Relaxed structures: P63/mmc Mg(0001) on P-3m1 PtS2(0001)

9 cells of Mg(0001) on 7 of PtS2(0001), with [1-210] along [5-4-10]; the film is strained by −0.2% and −0.2% in the plane and +0.2% along its normal. The learned potential PET-MAD placed the film on the substrate, for up to three pairs of terminations. DFT then relaxed up to 6 Å on each side of the interface, with the rest of the substrate held and the rest of the film rigid, and the same atoms of each slab alone.

The interface (Mg45Pt35S70), relaxed in r2SCAN+rVV10:
150
Lattice="-1.7781 9.2391 0 -7.1123 -6.1594 0 0 0 50.4" pbc="T T F"
S -7.116 -2.06 7.525
S -3.56 -2.06 7.525
S -5.338 1.02 7.525
S -1.782 1.02 7.525
S -7.116 4.1 7.525
S -3.56 4.1 7.525
S -1.782 7.179 7.525
Pt -5.338 -3.087 8.762
Pt -7.116 -0.008 8.762
Pt -3.56 -0.008 8.762
Pt -5.338 3.072 8.762
Pt -1.782 3.072 8.762
Pt -3.56 6.152 8.762
Pt -1.782 9.232 8.762
S -7.116 -4.111 9.975
S -5.338 -1.031 9.975
S -1.782 -1.031 9.975
S -7.116 2.048 9.975
S -3.56 2.048 9.975
S -5.338 5.128 9.975
S -1.782 5.128 9.975
S -7.112 -2.053 12.608
S -3.556 -2.053 12.608
S -5.334 1.027 12.608
S -1.778 1.027 12.608
S -7.112 4.106 12.608
S -3.556 4.106 12.608
S -1.778 7.186 12.608
Pt -5.334 -3.08 13.833
Pt -7.112 0 13.833
Pt -3.556 0 13.833
Pt 0 0 13.833
Pt -5.334 3.08 13.833
Pt -1.778 3.08 13.833
Pt -3.556 6.159 13.833
S -7.112 -4.106 15.058
S -5.334 -1.027 15.058
S -1.778 -1.027 15.058
S -7.112 2.053 15.058
S -3.556 2.053 15.058
S -5.334 5.133 15.058
S -1.778 5.133 15.058
S -7.112 -2.053 17.702
S -3.556 -2.053 17.702
S -5.334 1.027 17.702
S -1.778 1.027 17.702
S -7.112 4.106 17.702
S -3.556 4.106 17.702
S -1.778 7.186 17.702
Pt -5.334 -3.08 18.927
Pt -7.112 0 18.927
Pt -3.556 0 18.927
Pt 0 0 18.927
Pt -5.334 3.08 18.927
Pt -1.778 3.08 18.927
Pt -3.556 6.159 18.927
S -7.112 -4.106 20.152
S -5.334 -1.027 20.152
S -1.778 -1.027 20.152
S -7.112 2.053 20.152
S -3.556 2.053 20.152
S -5.334 5.133 20.152
S -1.778 5.133 20.152
S -7.112 -2.053 22.795
S -3.556 -2.053 22.795
S -5.334 1.027 22.795
S -1.778 1.027 22.795
S -7.112 4.106 22.795
S -3.556 4.106 22.795
S -1.778 7.186 22.795
Pt -5.334 -3.08 24.02
Pt -7.112 0 24.02
Pt -3.556 0 24.02
Pt 0 0 24.02
Pt -5.334 3.08 24.02
Pt -1.778 3.08 24.02
Pt -3.556 6.159 24.02
S -7.112 -4.106 25.245
S -5.334 -1.027 25.245
S -1.778 -1.027 25.245
S -7.112 2.053 25.245
S -3.556 2.053 25.245
S -5.334 5.133 25.245
S -1.778 5.133 25.245
S -7.117 -2.057 27.745
S -3.517 -2.04 27.849
S -5.358 1.051 27.808
S -3.583 4.034 27.786
S -7.065 4.119 27.787
S -1.8 0.974 27.861
S -1.827 7.229 27.854
Pt -5.335 -3.067 28.997
Pt -7.146 0.004 28.994
Pt -5.349 3.076 29.047
Pt -1.784 3.06 28.997
Pt -3.568 6.156 29.044
Pt -3.567 -0.002 29.075
Pt -0.009 0.007 29.067
S -7.114 -4.086 30.267
S -5.376 -1.02 30.269
S -1.797 5.117 30.254
S -7.103 2.041 30.396
S -3.583 2.095 30.413
S -5.373 5.125 30.383
S -1.819 -1.001 30.679
Mg -2.986 0.404 32.438
Mg -4.18 6.485 32.411
Mg -1.743 8.574 32.398
Mg -5.915 1.383 32.544
Mg -3.555 3.454 32.555
Mg -6.527 4.462 32.559
Mg -5.351 -1.667 32.673
Mg -0.569 2.421 32.67
Mg -1.2 5.474 32.653
Mg -6.516 -5.144 35.091
Mg -4.14 -3.062 35.085
Mg -7.118 -2.038 35.145
Mg -1.782 -1.01 35.053
Mg -4.708 0.031 35.078
Mg -7.716 1.047 35.067
Mg -2.366 2.059 35.088
Mg -5.338 3.1 35.075
Mg -2.997 5.163 35.081
Mg -5.33 -1.689 37.644
Mg -2.959 0.364 37.644
Mg -5.923 1.391 37.644
Mg -0.588 2.417 37.644
Mg -3.552 3.444 37.644
Mg -6.515 4.47 37.644
Mg -1.181 5.497 37.644
Mg -4.145 6.523 37.644
Mg -1.774 8.576 37.644
Mg -6.514 -5.11 40.243
Mg -4.143 -3.057 40.243
Mg -7.106 -2.03 40.243
Mg -1.772 -1.004 40.243
Mg -4.736 0.023 40.243
Mg -7.699 1.05 40.243
Mg -2.365 2.076 40.243
Mg -5.328 3.103 40.243
Mg -2.958 5.156 40.243
Mg -5.329 -1.688 42.862
Mg -2.958 0.365 42.862
Mg -5.921 1.392 42.862
Mg -0.587 2.418 42.862
Mg -3.551 3.445 42.862
Mg -6.514 4.472 42.862
Mg -1.18 5.498 42.862
Mg -4.143 6.525 42.862
Mg -1.772 8.578 42.862

The strained slab of P63/mmc Mg(0001) alone (Mg45), relaxed in r2SCAN+rVV10:
45
Lattice="-1.7781 9.2391 0 -7.1123 -6.1594 0 0 0 24" pbc="T T F"
Mg -5.339 -1.691 6.789
Mg -2.968 0.362 6.784
Mg -5.932 1.39 6.784
Mg -0.598 2.416 6.788
Mg -3.562 3.442 6.784
Mg -6.524 4.468 6.784
Mg -1.19 5.496 6.787
Mg -4.153 6.522 6.784
Mg -1.784 8.575 6.784
Mg -6.524 -5.116 9.404
Mg -4.153 -3.063 9.404
Mg -7.117 -2.037 9.405
Mg -1.783 -1.01 9.404
Mg -4.746 0.016 9.404
Mg -7.709 1.043 9.404
Mg -2.375 2.07 9.404
Mg -5.338 3.096 9.406
Mg -2.967 5.149 9.404
Mg -5.339 -1.692 11.998
Mg -2.969 0.361 11.998
Mg -5.932 1.387 11.998
Mg -0.598 2.414 11.998
Mg -3.561 3.441 11.998
Mg -6.525 4.467 11.998
Mg -1.19 5.494 11.998
Mg -4.154 6.52 11.998
Mg -1.783 8.573 11.998
Mg -6.523 -5.113 14.597
Mg -4.152 -3.06 14.597
Mg -7.116 -2.033 14.597
Mg -1.781 -1.007 14.597
Mg -4.745 0.02 14.597
Mg -7.708 1.047 14.597
Mg -2.374 2.073 14.597
Mg -5.338 3.1 14.597
Mg -2.967 5.153 14.597
Mg -5.338 -1.691 17.216
Mg -2.967 0.362 17.216
Mg -5.931 1.389 17.216
Mg -0.596 2.415 17.216
Mg -3.56 3.442 17.216
Mg -6.523 4.468 17.216
Mg -1.189 5.495 17.216
Mg -4.152 6.522 17.216
Mg -1.782 8.575 17.216
